Relaxed point defects in Na2MoTe4O12 (C2/c)

Each is one defect in a periodic cell, named by the atoms that it adds and removes. Nearby atoms may have rearranged, and its site needn't be the most stable one. Unless it was free, the lattice is the bulk crystal's, which may come from another functional.

Mo in place of one O atom (Mo7Na12O71Te24, charge +2), loosely relaxed in r2SCAN:
114
Lattice="-2.8698 0 10.953 8.679 -8.7125 -0.0543 8.679 8.7125 -0.0543" pbc="T T T"
O 12.687 3.344 0.585
O 12.699 -2.509 0.687
Te 14.468 -1.875 0.696
O 4.059 0.404 0.672
Te 5.84 1.056 0.725
Te 5.791 -4.825 0.789
O 2.611 -2.67 0.929
O 11.183 0.006 0.861
Te 9.95 1.516 0.857
O 2.566 2.804 1.027
Te 10.023 -4.437 1.053
Te 1.332 -1.235 1.098
O 8.441 0.557 1.321
O 8.545 6.418 1.367
O 8.655 3.706 1.539
O 8.541 -5.454 1.569
O 8.566 -2.223 1.645
O 6.31 5.19 1.729
O 6.242 -0.634 1.767
O 6.151 -6.384 1.884
O 8.211 -8.157 2.254
Na 12.867 1.262 2.263
Na 4.251 -1.552 2.447
O 5.113 -3.751 2.548
Na 4.341 4.205 2.501
O 10.557 1.948 2.587
O 10.704 -3.875 2.687
Na 11.448 -1.638 2.659
Mo 7.848 -1.038 2.672
O 13.747 -0.905 2.675
O 5.16 1.975 2.686
Na 11.453 4.226 2.652
Mo 7.969 4.811 2.699
O 2.03 -0.808 2.783
Mo 7.776 -6.702 3.007
Na 2.8 1.408 3.073
O 9.563 -0.543 3.582
O 9.575 5.196 3.671
O 7.228 -4.886 3.944
O 7.443 0.771 3.914
O 7.228 3.734 3.857
O 7.391 6.555 3.855
O 9.445 -6.408 4.035
O 7.158 -1.979 3.951
O 13.059 3.032 4.205
Te 5.613 -4.102 4.344
Te 14.465 -1.433 4.328
Te 5.848 1.651 4.399
O 4.695 5.696 4.424
O 3.304 -2.557 4.519
O 4.789 0.028 4.489
Te 9.711 1.14 4.471
O 6.984 -7.395 4.608
O 11.648 0.7 4.614
Te 1.586 -1.877 4.747
O 3.224 3.306 4.69
Te 10.175 -4.701 4.824
Te 12.645 1.899 5.777
O 11.297 -3.353 6.173
Te 4.513 -1.086 6.182
O 2.705 -0.589 6.182
O 9.573 0.207 6.231
Te 4.395 4.724 6.205
Te 8.684 -1.543 6.428
O 11.252 2.899 6.382
Mo 6.63 -7.344 6.511
O 5.795 -5.432 6.54
O 1.273 -2.936 6.475
Te 8.684 4.323 6.453
O 9.961 -5.636 6.599
Te 0.521 1.283 6.563
O 7.185 5.385 6.765
O 7.091 -0.75 6.945
O 7.245 2.059 6.992
O 7.65 -3.58 7.082
O 4.86 6.39 7.11
O 6.841 8.269 7.131
O 4.922 0.526 7.196
Mo 6.874 -4.827 8.024
O 12.311 0.786 8.037
Na 2.952 -4.187 8.144
O 9.48 -1.8 8.109
Na 11.715 -1.391 8.087
Mo 6.593 0.948 8.146
O 3.897 -1.999 8.155
Na 10.117 1.652 8.248
O 3.777 3.838 8.208
O 9.218 3.891 8.205
Mo 6.468 6.788 8.209
Na 3.225 1.595 8.283
Na 10.215 -4.12 8.397
Na 1.613 -1.357 8.406
O 0.995 0.913 8.406
O 6.105 -6.829 8.642
O 8.194 6.547 9.047
O 8.322 -5.296 9.139
O 5.739 -4.072 9.081
O 8.227 0.619 9.118
O 5.772 1.993 9.279
O 6.043 5.08 9.277
O 5.657 7.713 9.414
O 6.082 -0.734 9.471
Te 13.192 1.331 9.563
O 3.423 -5.829 9.857
Te 4.515 -1.607 9.882
Te 4.489 4.258 9.889
O 3.371 -0.048 9.995
O 3.317 5.799 9.969
O 1.845 -3.208 10.092
Te 8.775 -1.035 10.111
Te 8.761 4.921 10.105
O 10.535 -0.407 10.191
Te 0.195 1.726 10.213
O 1.92 2.496 10.325

Mo in place of one O atom (Mo7Na12O71Te24, charge +4), loosely relaxed in r2SCAN:
114
Lattice="-2.8698 0 10.953 8.679 -8.7125 -0.0543 8.679 8.7125 -0.0543" pbc="T T T"
Te 5.681 -4.571 0.54
O 12.667 -2.408 0.632
Te 14.484 -1.945 0.684
O 4.106 0.493 0.716
Te 5.931 1.101 0.691
O 12.636 3.434 0.682
O 11.26 0.155 0.828
O 2.56 -2.769 0.908
Te 9.969 1.625 0.858
Te 10.153 -4.257 1.083
Te 1.355 -1.238 1.067
O 2.646 2.875 1.12
O 8.472 0.615 1.265
O 8.51 6.513 1.404
O 8.368 -7.789 1.515
O 6.32 -6.402 1.526
O 8.583 -5.145 1.479
O 8.687 -2.112 1.508
O 8.627 3.769 1.46
O 6.305 -0.592 1.691
O 6.278 5.202 1.745
Na 12.912 1.341 2.207
O 5.147 -3.591 2.529
Na 4.289 -1.433 2.468
Mo 7.927 -1.016 2.594
O 13.857 -0.905 2.63
O 10.519 2.034 2.613
Na 4.396 4.18 2.588
Na 11.558 -1.567 2.713
O 5.26 1.986 2.673
Na 11.52 4.293 2.721
Mo 8.016 4.834 2.698
O 10.781 -3.818 2.792
O 2.031 -0.817 2.768
Mo 7.994 -6.629 2.924
Na 2.951 1.344 3.064
O 9.615 -0.555 3.514
O 9.611 5.201 3.626
O 9.579 -6.455 3.782
O 7.252 -5.026 3.767
O 7.22 -2.092 3.782
O 7.269 3.743 3.831
O 7.507 0.704 3.893
O 7.436 6.535 3.9
O 7.115 -7.689 3.954
O 4.518 -5.537 4.231
Te 5.757 -3.982 4.228
Te 14.548 -1.358 4.314
O 4.796 0.029 4.438
O 11.762 0.658 4.436
Te 5.935 1.605 4.379
Te 9.863 1.09 4.469
O 4.715 5.779 4.482
O 3.297 -2.525 4.561
Te 1.568 -1.839 4.754
O 3.284 3.282 4.793
Te 10.219 -4.722 4.904
Te 12.9 1.825 5.586
O 11.29 -3.402 6.126
O 2.632 -0.487 6.109
Te 4.418 4.659 6.144
Te 4.445 -1.025 6.159
O 9.75 0 6.206
O 11.451 2.642 6.349
Te 8.614 -1.563 6.388
O 9.92 5.758 6.405
Te 8.659 4.292 6.457
O 9.866 -5.773 6.559
O 7.071 -0.644 6.808
Te -0.075 1.367 6.804
O 7.145 5.338 6.811
O 7.192 2.142 6.949
O 7.173 -3.938 6.953
O 4.877 0.601 7.145
O 4.862 6.343 7.23
O 7.105 8.234 7.225
O 5.546 -6.173 7.327
O 12.834 0.401 7.673
Na 2.98 -4.237 7.95
Na 11.531 -1.475 8.047
Na 2.996 1.585 8.007
O 9.281 -1.99 8.083
O 3.777 -1.948 8.12
Mo 6.548 1.02 8.107
O 3.758 3.821 8.122
Mo 6.62 -4.947 8.232
Mo 14.466 0.505 8.228
O 9.247 3.854 8.186
Mo 6.415 6.667 8.218
Na 1.499 -1.36 8.307
Na 10.241 1.601 8.288
O 0.837 0.855 8.383
Na 10.112 -4.23 8.48
O 8.182 0.676 9.031
O 8.147 6.46 9.099
O 5.58 -3.964 9.195
O 8.12 -5.235 9.283
O 6.045 -0.705 9.333
O 5.767 2.063 9.27
O 5.982 5.065 9.363
O 5.759 7.803 9.619
O 5.777 -6.948 9.836
Te 4.48 -1.542 9.812
O 10.502 -0.307 9.949
O 3.349 0.041 9.942
Te 4.413 4.153 9.851
O 3.257 -5.896 10.006
O 3.268 5.721 9.952
O 1.783 -3.351 10.113
Te 8.758 -0.943 10.088
Te 8.617 4.817 10.122
O 1.878 2.566 10.257
Te 0.182 1.782 10.407
Te 12.859 1.32 10.841

Mo in place of one O atom (Mo7Na12O71Te24, charge +6), loosely relaxed in r2SCAN:
114
Lattice="-2.8698 0 10.953 8.679 -8.7125 -0.0543 8.679 8.7125 -0.0543" pbc="T T T"
O 12.708 -2.199 0.505
Te 5.636 -4.612 0.564
O 4.212 0.569 0.641
O 12.555 3.439 0.688
Te 14.559 -1.994 0.803
O 11.262 0.253 0.826
Te 6.095 1.093 0.762
Te 9.948 1.743 0.885
O 11.172 5.904 0.855
Te 10.058 -4.405 1.066
Te 1.242 -1.264 1.053
O 2.735 2.876 1.112
O 8.494 0.659 1.285
O 14.787 2.029 1.284
O 8.559 -5.456 1.364
O 8.455 6.388 1.399
O 8.77 -2.07 1.524
O 8.565 3.656 1.541
O 8.348 -8.171 1.682
O 6.357 -0.579 1.737
O 6.199 5.123 1.798
O 5.169 -3.607 2.416
Na 4.291 -1.437 2.443
Na 12.863 1.259 2.35
Mo 8.012 -1.003 2.637
O 13.808 -1.031 2.631
O 10.562 2.072 2.628
Na 11.503 -1.717 2.68
O 2.031 -0.842 2.688
O 5.298 1.916 2.714
Na 4.325 4.067 2.653
Mo 7.94 -6.895 2.798
O 10.65 -3.935 2.772
Na 11.516 4.339 2.787
Mo 8.005 4.778 2.774
Na 2.933 1.309 3.092
O 9.697 -0.501 3.529
O 7.238 -5.079 3.575
O 9.565 5.156 3.678
O 9.469 -6.651 3.757
O 7.31 -2.101 3.789
O 6.878 -7.711 3.912
O 7.578 0.715 3.93
O 7.231 3.717 3.916
O 7.384 6.496 3.904
Te 5.838 -4.026 4.121
O 4.508 -5.533 4.154
Te 14.486 -1.426 4.349
Te 5.962 1.566 4.425
O 3.323 -2.546 4.526
O 4.886 -0.048 4.472
O 11.808 0.756 4.498
Te 9.848 1.169 4.462
O 4.627 5.716 4.467
O 3.149 3.12 4.749
Te 1.636 -1.805 4.778
Te 10.086 -4.9 4.853
Te 12.878 1.949 5.583
O 11.166 -3.546 6.102
O 2.696 -0.521 6.093
Te 4.311 4.597 6.114
Te 4.524 -1.053 6.199
O 9.787 0.158 6.206
O 11.463 2.825 6.333
Te 8.71 -1.454 6.444
Te 8.715 4.34 6.441
O 9.643 -5.923 6.523
O 1.268 -2.887 6.482
Te -0.131 1.11 6.747
O 7.162 -0.519 6.833
O 7.161 5.379 6.757
O 7.136 -3.411 6.982
O 7.165 2.256 7.002
O 4.909 0.593 7.167
O 4.809 6.198 7.191
O 6.933 8.119 7.289
O 5.829 -5.931 7.516
Na 2.942 1.524 7.933
Na 2.968 -4.169 7.996
O 12.89 0.758 7.956
Na 10.132 1.724 8.035
O 9.468 -1.743 8.144
Na 11.756 -1.353 8.09
Mo 6.557 1.085 8.124
O 3.705 3.767 8.125
Mo 5.995 -7.89 8.24
O 3.835 -1.892 8.184
O 9.26 3.916 8.176
Mo 6.699 -4.495 8.263
Na 10.15 -4.118 8.347
O 0.803 0.693 8.327
Mo 6.398 6.429 8.273
Na 1.53 -1.446 8.441
O 8.225 0.837 9.061
O 8.093 6.34 9.102
O 8.148 -4.973 9.165
O 5.741 2.069 9.314
O 5.594 7.695 9.272
O 5.614 -3.721 9.389
O 6.175 -0.689 9.371
O 5.918 4.972 9.354
O 6.39 -7.329 9.793
O 11.67 2.775 9.766
Te 4.591 -1.517 9.867
Te 4.261 4.056 9.873
O 3.496 0.106 10.001
O 10.61 0.144 9.99
O 3.29 5.707 10.004
Te 8.77 -0.762 10.117
O 2.013 2.731 10.142
O 1.784 -3.349 10.217
Te 8.627 4.743 10.229
Te 0.398 1.861 10.408
Te 12.225 1.143 10.528

Mo in place of one O atom (Mo7Na12O71Te24, charge +8), loosely relaxed in r2SCAN:
114
Lattice="-2.8698 0 10.953 8.679 -8.7125 -0.0543 8.679 8.7125 -0.0543" pbc="T T T"
Te 5.614 -4.612 0.589
O 12.704 -2.202 0.556
O 4.176 0.666 0.711
O 12.533 3.424 0.702
Te 14.546 -1.945 0.821
O 11.122 5.879 0.835
O 11.23 0.17 0.858
Te 6.096 1.09 0.864
Te 9.935 1.646 0.873
Te 9.996 -4.334 1.046
Te 1.202 -1.297 0.985
O 2.735 2.987 1.106
O 8.449 0.618 1.339
O 14.771 2.028 1.331
O 8.401 6.377 1.333
O 8.569 -5.452 1.357
O 8.664 -2.108 1.543
O 8.541 3.655 1.523
O 8.325 -8.164 1.671
O 6.288 -0.565 1.849
O 6.197 5.14 1.809
Na 12.842 1.262 2.382
O 5.118 -3.597 2.454
Na 4.233 -1.449 2.493
O 10.529 2.04 2.608
Na 4.303 4.124 2.613
Na 11.509 -1.642 2.698
Mo 7.969 -1.031 2.681
O 13.837 -1.019 2.675
O 1.936 -0.915 2.668
O 5.366 1.988 2.701
Na 11.512 4.254 2.715
Mo 7.935 4.772 2.701
Mo 7.937 -6.908 2.819
O 10.599 -3.855 2.764
Na 2.948 1.305 3.016
O 7.217 -5.099 3.538
O 9.642 -0.51 3.568
O 9.627 5.182 3.569
O 9.5 -6.677 3.746
O 7.267 -2.132 3.837
O 6.933 -7.758 3.948
O 7.28 3.723 3.909
O 7.441 6.501 3.895
O 7.525 0.693 4.016
Te 5.844 -4.033 4.13
O 4.467 -5.535 4.157
Te 14.546 -1.406 4.379
Te 5.939 1.626 4.448
O 4.759 0.078 4.456
O 11.762 0.772 4.534
Te 9.779 1.191 4.464
O 3.244 3.203 4.546
O 4.736 5.71 4.481
Te 1.391 -1.896 4.565
Te 10.203 -4.828 4.732
O 3.215 -2.278 4.659
Te 12.785 2.003 5.599
O 11.207 -3.523 6.012
O 2.533 -0.034 6.129
Te 4.36 4.625 6.118
Te 4.326 -0.888 6.167
O 9.696 0.239 6.226
O 11.368 2.884 6.337
O 9.811 5.858 6.319
Te 8.683 -1.411 6.44
Te 0.803 0.89 6.462
O 1.355 2.694 6.506
Te 8.684 4.314 6.457
O 7.389 -3.707 6.766
O 7.102 5.329 6.77
O 7.087 -0.583 6.886
O 7.188 2.246 7.034
O 4.892 0.698 7.15
O 4.798 6.217 7.191
O 6.585 -6.483 7.306
O 6.948 8.138 7.368
Mo 6.884 -4.756 8.042
Na 2.969 -4.092 7.96
O 12.915 0.794 8.043
O 3.682 -1.791 8.142
O 9.468 -1.719 8.128
Na 11.761 -1.339 8.135
Mo 6.542 1.079 8.139
Na 10.08 1.758 8.089
O 3.702 3.845 8.159
O 9.268 3.959 8.195
Mo 5.989 -8.006 8.321
Na 10.182 -4.052 8.315
O 0.893 0.725 8.281
Na 3.165 1.586 8.335
Mo 6.4 6.4 8.284
O 5.441 -4.149 8.761
Na 1.465 -1.394 8.836
O 8.186 0.807 9.109
O 8.084 6.317 9.108
O 8.179 -4.848 9.253
O 5.69 2.039 9.327
O 5.539 7.619 9.321
O 6.101 -0.701 9.371
O 5.931 4.96 9.364
Te 4.533 -1.562 9.81
O 11.631 2.772 9.817
O 6.358 -7.4 9.876
Te 4.242 4.111 9.91
O 10.591 0.117 10.015
O 3.285 5.766 10.038
Te 8.781 -0.807 10.115
O 3.418 -0.017 10.12
O 2.048 2.818 10.172
Te 8.607 4.692 10.224
O 1.756 -3.361 10.252
Te 0.422 1.987 10.458
Te 12.209 1.15 10.581

Mo in place of one O atom (Mo7Na12O71Te24, charge -2), loosely relaxed in r2SCAN:
114
Lattice="-2.8698 0 10.953 8.679 -8.7125 -0.0543 8.679 8.7125 -0.0543" pbc="T T T"
Te 14.389 -1.877 0.65
O 12.755 3.481 0.596
O 4.018 0.576 0.712
Te 5.842 -4.575 0.76
O 12.665 -2.576 0.833
Te 5.861 1.006 0.778
O 11.288 -5.689 0.918
O 2.616 -2.778 0.937
Te 10.089 -4.111 1.006
Te 1.402 -1.245 1.008
O 11.129 -0.06 0.955
Te 9.999 1.553 0.988
O 8.559 -5.087 1.33
O 8.729 3.766 1.396
O 8.552 6.531 1.366
O 8.721 -7.767 1.537
O 8.463 -2.217 1.49
O 8.467 0.647 1.518
O 6.32 -6.285 1.685
O 6.2 -0.599 1.721
O 6.357 5.169 1.654
Na 4.355 4.25 2.49
O 5.223 -3.698 2.599
Na 4.331 -1.552 2.602
Na 13.005 1.339 2.615
O 10.749 2.09 2.588
Mo 8.008 4.806 2.6
Mo 7.949 -6.706 2.687
O 10.715 -3.775 2.743
O 13.889 -0.894 2.655
O 2.053 -0.844 2.724
O 5.159 2.01 2.719
Mo 7.943 -1.102 2.759
Na 11.62 4.205 2.793
Na 2.855 1.377 2.861
Na 11.572 -1.526 2.973
O 9.61 -6.322 3.649
O 9.461 -0.93 3.642
O 9.655 5.176 3.571
O 7.307 3.682 3.72
O 7.245 -7.854 3.774
O 7.454 6.448 3.836
O 7.403 -5.066 3.913
O 7.046 -2.079 3.892
O 7.339 0.624 3.981
O 4.648 -5.731 4.211
Te 14.621 -1.355 4.324
Te 5.755 -4.263 4.357
Te 5.841 1.576 4.414
O 4.701 5.822 4.445
O 4.613 0.062 4.498
O 11.766 0.311 4.53
O 3.277 -2.512 4.58
Te 10.05 -4.704 4.684
Te 1.493 -1.938 4.705
O 3.168 3.389 4.732
Te 10.139 1.144 4.829
Te 13.58 1.261 6.142
O 10.588 2.537 6.052
Te 4.29 4.746 6.127
O 11.237 -3.273 6.192
Te 4.376 -1.099 6.165
O 2.585 -0.576 6.225
O 9.898 5.64 6.319
O 9.659 -5.681 6.419
Te 8.664 4.119 6.417
Te 8.629 -1.63 6.49
O 9.75 -0.041 6.454
Te 0.144 1.242 6.515
O 7.491 7.767 6.762
O 7.118 5.097 6.917
O 7.052 -0.787 6.975
O 7.368 -3.7 7.05
O 7.317 1.944 7.053
O 4.874 0.533 7.2
O 4.887 6.378 7.175
O 5.043 -4.93 7.265
Mo 6.536 -8.197 7.778
Na 2.929 -4.337 7.876
Na 11.573 -1.317 8.012
O 3.762 3.836 8.136
Mo 6.532 6.703 8.053
Mo 6.468 -4.617 8.242
O 3.81 -2.005 8.153
O 9.301 -1.992 8.211
O 0.917 0.853 8.215
Mo 6.512 0.897 8.184
Na 3.077 1.579 8.217
Na 9.959 1.569 8.175
O 9.294 3.818 8.163
Na 10.094 -4.232 8.303
Na 1.497 -1.409 8.286
O 12.064 0.854 8.488
O 5.956 -6.624 9.116
O 8.141 -5.228 9.11
O 8.135 6.459 9.092
O 8.157 0.532 9.197
O 5.76 2.028 9.266
O 5.853 8.076 9.267
O 5.899 -3.529 9.481
O 5.957 -0.701 9.512
O 5.902 5.24 9.453
O 3.449 -5.562 9.941
O 11.836 -2.922 9.853
Te 4.396 -1.623 9.903
Te 12.987 1.449 9.935
Te 4.375 4.28 9.86
O 3.294 -0.005 9.978
O 1.81 -3.183 10.055
O 1.856 2.661 10.099
Te 8.76 4.842 10.146
Te 8.608 -1.094 10.21
Te 0.146 1.956 10.233
O 10.396 -0.526 10.27

Mo in place of one O atom (Mo7Na12O71Te24, charge -4), loosely relaxed in r2SCAN:
114
Lattice="-2.8698 0 10.953 8.679 -8.7125 -0.0543 8.679 8.7125 -0.0543" pbc="T T T"
O 12.773 3.433 0.644
Te 14.398 -1.83 0.698
O 4.008 0.515 0.712
Te 5.834 0.975 0.739
Te 5.839 -4.603 0.799
O 11.313 -5.68 0.92
O 12.659 -2.511 0.853
O 11.102 -0.019 0.947
Te 9.932 1.582 0.944
Te 10.105 -4.134 1.023
O 2.622 -2.757 0.956
Te 1.4 -1.212 1.007
O 8.584 -5.121 1.371
O 8.697 3.812 1.377
O 8.556 6.552 1.356
O 8.721 -7.81 1.539
O 8.415 -2.235 1.5
O 8.432 0.645 1.498
O 6.339 -6.336 1.7
O 6.182 -0.622 1.71
O 6.331 5.208 1.673
O 10.649 2.179 2.529
O 5.231 -3.689 2.63
Na 4.316 -1.564 2.594
Na 12.935 1.352 2.551
Na 4.343 4.274 2.556
Mo 7.998 4.836 2.62
Mo 7.961 -6.749 2.713
O 10.721 -3.737 2.74
O 13.92 -0.867 2.675
O 2.047 -0.84 2.737
O 5.148 2.018 2.688
Na 11.625 4.216 2.743
Mo 7.887 -1.124 2.767
Na 2.848 1.394 2.816
Na 11.556 -1.512 2.998
O 9.405 -0.924 3.644
O 9.678 5.173 3.565
O 9.61 -6.385 3.669
O 7.299 3.689 3.719
O 7.307 -7.915 3.828
O 7.501 6.453 3.809
O 7.358 -5.143 3.926
O 7.01 -2.084 3.923
O 7.279 0.618 3.972
O 13.221 2.958 4.09
O 11.652 0.401 4.314
Te 5.699 -4.361 4.376
Te 14.685 -1.292 4.362
Te 5.793 1.593 4.393
O 4.574 0.07 4.482
O 4.753 5.872 4.456
O 3.281 -2.488 4.59
O 3.235 3.329 4.632
Te 10.144 -4.79 4.74
Te 1.483 -1.93 4.703
Te 10.068 1.202 4.747
O 10.547 2.559 5.999
O 11.251 -3.317 6.14
Te 4.375 -1.114 6.137
Te 13.451 0.926 6.241
Te 4.378 4.868 6.178
O 2.592 -0.583 6.251
O 9.913 5.644 6.314
O 9.862 -5.802 6.437
O 9.74 -0.026 6.398
Te 8.657 4.143 6.419
Te 8.654 -1.625 6.47
Te 0.13 1.161 6.509
O 7.552 7.809 6.704
O 7.433 -3.814 7.02
O 7.064 -0.814 6.983
O 7.31 1.931 7.027
O 7.133 5.121 6.965
O 4.839 6.492 7.114
O 4.876 0.518 7.185
O 5.028 -4.882 7.266
Mo 6.581 -8.31 7.853
Na 2.927 -4.366 7.899
Na 11.61 -1.271 8.031
O 3.832 -2.045 8.137
Na 3.05 1.632 8.144
Na 9.931 1.571 8.122
Mo 6.566 6.749 8.132
Mo 6.467 -4.658 8.217
O 9.338 -1.979 8.188
Mo 6.509 0.888 8.165
O 9.308 3.827 8.153
O 3.779 3.894 8.168
Na 10.102 -4.237 8.26
Na 1.538 -1.362 8.293
O 0.876 0.868 8.279
O 11.995 0.903 8.562
O 5.964 -6.619 9.107
O 8.194 -5.255 9.095
O 8.149 0.542 9.188
O 5.751 2.023 9.239
O 8.27 6.555 9.155
O 5.968 -3.511 9.442
O 5.765 8.065 9.366
O 5.955 -0.698 9.513
O 5.922 5.272 9.507
O 11.838 -2.882 9.885
Te 4.414 -1.662 9.887
O 3.284 -0.052 9.948
Te 4.378 4.326 9.896
O 3.505 -5.53 9.969
Te 13.008 1.46 9.962
O 1.866 -3.21 10.108
O 1.875 2.597 10.12
Te 8.768 4.918 10.134
Te 8.618 -1.071 10.231
Te 0.135 1.931 10.185
O 10.387 -0.478 10.29

Mo in place of one O atom (Mo7Na12O71Te24, charge +3, atomic moments summing to 0.9 μB), loosely relaxed in r2SCAN:
114
Lattice="-2.8698 0 10.953 8.679 -8.7125 -0.0543 8.679 8.7125 -0.0543" pbc="T T T"
Te 5.658 -4.564 0.552
O 12.67 -2.412 0.647
Te 14.487 -1.948 0.683
O 4.102 0.465 0.716
Te 5.908 1.098 0.672
O 12.613 3.445 0.693
O 11.268 0.146 0.828
O 2.546 -2.742 0.912
Te 9.989 1.624 0.867
Te 10.151 -4.261 1.063
Te 1.323 -1.225 1.06
O 2.645 2.879 1.102
O 8.487 0.629 1.269
O 8.497 6.514 1.429
O 8.345 -7.8 1.505
O 6.305 -6.387 1.529
O 8.583 -5.15 1.486
O 8.68 -2.105 1.498
O 8.649 3.774 1.496
O 6.307 -0.597 1.685
O 6.281 5.202 1.761
Na 12.922 1.345 2.251
O 5.141 -3.601 2.546
Na 4.277 -1.439 2.464
Mo 7.923 -1.011 2.591
O 13.862 -0.899 2.636
O 10.548 2.024 2.623
Na 4.383 4.194 2.6
Na 11.559 -1.569 2.72
O 2.015 -0.782 2.743
O 5.265 1.992 2.654
Na 11.506 4.297 2.73
Mo 8.012 4.845 2.714
O 10.786 -3.792 2.753
Mo 7.988 -6.629 2.923
Na 2.956 1.368 3.032
O 9.613 -0.555 3.52
O 9.606 5.22 3.651
O 9.572 -6.499 3.759
O 7.252 -5.03 3.779
O 7.235 -2.077 3.789
O 7.105 -7.697 3.946
O 7.494 0.712 3.887
O 7.266 3.753 3.851
O 7.439 6.549 3.916
Te 5.739 -4.016 4.247
O 4.518 -5.551 4.251
Te 14.55 -1.334 4.333
O 4.787 0.035 4.429
Te 5.924 1.616 4.366
O 11.751 0.628 4.461
Te 9.863 1.083 4.479
O 4.739 5.787 4.478
O 3.284 -2.487 4.557
O 3.327 3.254 4.71
Te 1.55 -1.81 4.761
Te 10.293 -4.753 4.909
Te 12.912 1.774 5.638
O 11.315 -3.427 6.108
Te 4.447 -1.028 6.142
O 2.639 -0.477 6.127
O 9.736 0.006 6.217
Te 4.483 4.719 6.177
O 11.451 2.623 6.35
Te 8.63 -1.579 6.385
O 1.234 -2.917 6.459
Te 8.646 4.325 6.459
O 1.296 2.906 6.598
O 7.077 -0.681 6.817
Te -0.084 1.405 6.777
O 7.136 5.347 6.827
O 7.233 -3.978 6.913
O 7.215 2.112 6.942
O 4.889 0.59 7.143
O 4.836 6.363 7.188
O 7.013 8.325 7.168
O 5.538 -6.192 7.336
O 12.779 0.413 7.608
Na 2.984 -4.249 7.962
Na 2.986 1.591 7.969
O 3.786 -1.969 8.111
O 9.299 -2.007 8.079
Na 11.564 -1.481 8.078
Mo 6.56 0.999 8.102
O 3.786 3.815 8.129
Mo 6.673 -4.985 8.193
O 9.254 3.893 8.186
Na 1.503 -1.311 8.289
Mo 14.428 0.481 8.267
Na 10.253 1.592 8.274
Mo 6.401 6.733 8.276
O 0.795 0.894 8.396
Na 10.146 -4.251 8.45
O 8.196 0.651 9.028
O 8.158 6.533 9.105
O 5.637 -3.996 9.156
O 8.165 -5.26 9.277
O 6.044 -0.716 9.339
O 5.796 2.046 9.266
O 5.994 5.069 9.393
O 5.516 7.732 9.632
Te 4.477 -1.556 9.806
O 5.759 -6.957 9.866
O 3.342 0.021 9.924
Te 4.432 4.154 9.857
O 3.239 -5.877 10.012
O 10.502 -0.334 9.958
O 3.245 5.687 9.97
O 1.779 -3.317 10.128
Te 8.758 -0.964 10.092
Te 8.611 4.865 10.115
O 1.899 2.536 10.269
Te 0.184 1.77 10.382
Te 12.832 1.316 10.847

Mo in place of one O atom (Mo7Na12O71Te24, charge +1, atomic moments summing to 0.9 μB), loosely relaxed in r2SCAN:
114
Lattice="-2.8698 0 10.953 8.679 -8.7125 -0.0543 8.679 8.7125 -0.0543" pbc="T T T"
O 12.676 3.351 0.59
O 12.696 -2.487 0.706
Te 14.474 -1.871 0.708
O 4.058 0.391 0.668
Te 5.831 1.048 0.706
Te 5.797 -4.862 0.79
O 2.592 -2.651 0.924
O 11.185 0.012 0.868
Te 9.965 1.536 0.87
Te 10.01 -4.441 1.035
O 2.566 2.806 1.008
Te 1.306 -1.21 1.103
O 8.452 0.585 1.329
O 8.537 6.424 1.39
O 8.524 -5.445 1.538
O 8.59 -2.19 1.626
O 8.643 3.709 1.554
O 6.3 5.198 1.745
O 6.254 -0.634 1.768
O 6.135 -6.412 1.887
O 8.266 -8.153 2.16
Na 12.865 1.267 2.295
Na 4.258 -1.569 2.423
O 5.129 -3.758 2.548
Na 4.329 4.205 2.506
O 10.574 1.967 2.595
O 10.691 -3.881 2.673
Na 11.457 -1.65 2.669
Mo 7.866 -1.019 2.665
O 13.76 -0.89 2.689
O 5.163 1.973 2.681
Na 11.472 4.251 2.664
Mo 7.966 4.82 2.714
O 2.035 -0.808 2.783
Mo 7.778 -6.751 3.008
Na 2.8 1.407 3.036
O 9.585 -0.529 3.583
O 9.571 5.194 3.679
O 7.256 -4.895 3.926
O 7.201 -1.97 3.949
O 7.449 0.78 3.917
O 7.214 3.747 3.871
O 7.397 6.57 3.872
O 9.456 -6.448 4.035
O 13.061 3.043 4.203
Te 5.648 -4.109 4.342
Te 14.481 -1.397 4.349
Te 5.847 1.646 4.393
O 4.705 5.724 4.435
O 3.296 -2.559 4.516
O 4.8 0.014 4.483
Te 9.733 1.138 4.498
O 6.985 -7.454 4.563
O 11.668 0.713 4.634
O 3.24 3.295 4.655
Te 10.182 -4.744 4.815
Te 1.583 -1.868 4.753
Te 12.667 1.934 5.785
O 11.298 -3.367 6.165
Te 4.514 -1.1 6.173
O 2.708 -0.592 6.173
O 9.578 0.201 6.239
Te 4.403 4.736 6.201
Te 8.689 -1.569 6.436
O 11.251 2.911 6.382
O 5.747 -5.329 6.509
O 1.258 -2.928 6.478
Te 0.474 1.264 6.548
Te 8.677 4.319 6.458
Mo 6.604 -7.296 6.565
O 1.333 3.027 6.639
O 7.166 5.35 6.773
O 7.097 -0.767 6.947
O 7.237 2.042 6.993
O 7.697 -3.572 7.064
O 4.855 6.39 7.12
O 4.92 0.507 7.194
O 6.847 8.247 7.154
Mo 6.866 -4.817 7.993
O 12.31 0.788 8.049
O 3.885 -2.01 8.142
O 9.493 -1.8 8.118
Na 11.731 -1.385 8.114
Mo 6.591 0.93 8.148
Na 2.947 -4.204 8.158
O 3.783 3.845 8.211
O 9.217 3.889 8.207
Mo 6.466 6.813 8.205
Na 3.212 1.603 8.254
Na 10.127 1.654 8.27
Na 10.212 -4.131 8.37
Na 1.601 -1.356 8.402
O 0.991 0.906 8.4
O 6.059 -6.773 8.671
O 8.331 -5.305 9.115
O 5.736 -4.052 9.066
O 8.224 0.612 9.122
O 8.178 6.563 9.052
O 5.767 1.97 9.281
O 6.032 5.085 9.317
O 5.6 7.718 9.427
O 6.077 -0.757 9.466
Te 13.19 1.305 9.587
O 3.38 -5.867 9.883
Te 4.51 -1.634 9.87
Te 4.482 4.256 9.9
O 3.372 -0.065 9.984
O 3.29 5.788 9.989
O 1.831 -3.18 10.077
Te 8.779 -1.038 10.125
Te 8.754 4.942 10.114
O 10.535 -0.401 10.198
Te 0.179 1.732 10.177
O 1.917 2.48 10.315
